Relaxed point defects in ScNiP (Pnma)

Each is one defect in a periodic cell, named by the atoms that it adds and removes. Nearby atoms may have rearranged, and its site needn't be the most stable one. Unless it was free, the lattice is the bulk crystal's, which may come from another functional.

One interstitial H atom (HNi8P8Sc8, net moment 0.5 μB), relaxed in r2SCAN with the lattice free:
25
Lattice="12.6578 0 0.0252 18.9867 3.7348 0.0379 19.0007 0 7.1125" pbc="T T T"
Ni 7.34 0.925 0.385
Ni 13.668 0.937 0.398
P 11.3 0.959 0.839
P 17.629 0.903 0.851
Sc 22.121 2.799 1.301
Sc 28.458 2.799 1.304
Sc 25.318 2.799 2.2
Sc 31.614 2.799 2.233
P 14.449 0.928 2.683
P 20.777 0.935 2.695
Ni 16.802 0.935 3.084
Ni 23.131 0.927 3.097
Ni 27.687 2.799 3.968
Ni 34.01 2.799 3.985
P 36.381 2.799 4.29
P 30.033 2.799 4.37
Sc 19.207 0.926 4.822
Sc 25.536 0.936 4.835
Sc 28.711 0.9 5.777
Sc 22.382 0.962 5.765
P 33.124 2.799 6.249
P 39.539 2.799 6.265
H 35.501 2.799 6.571
Ni 37.155 2.799 6.651
Ni 43.482 2.799 6.657
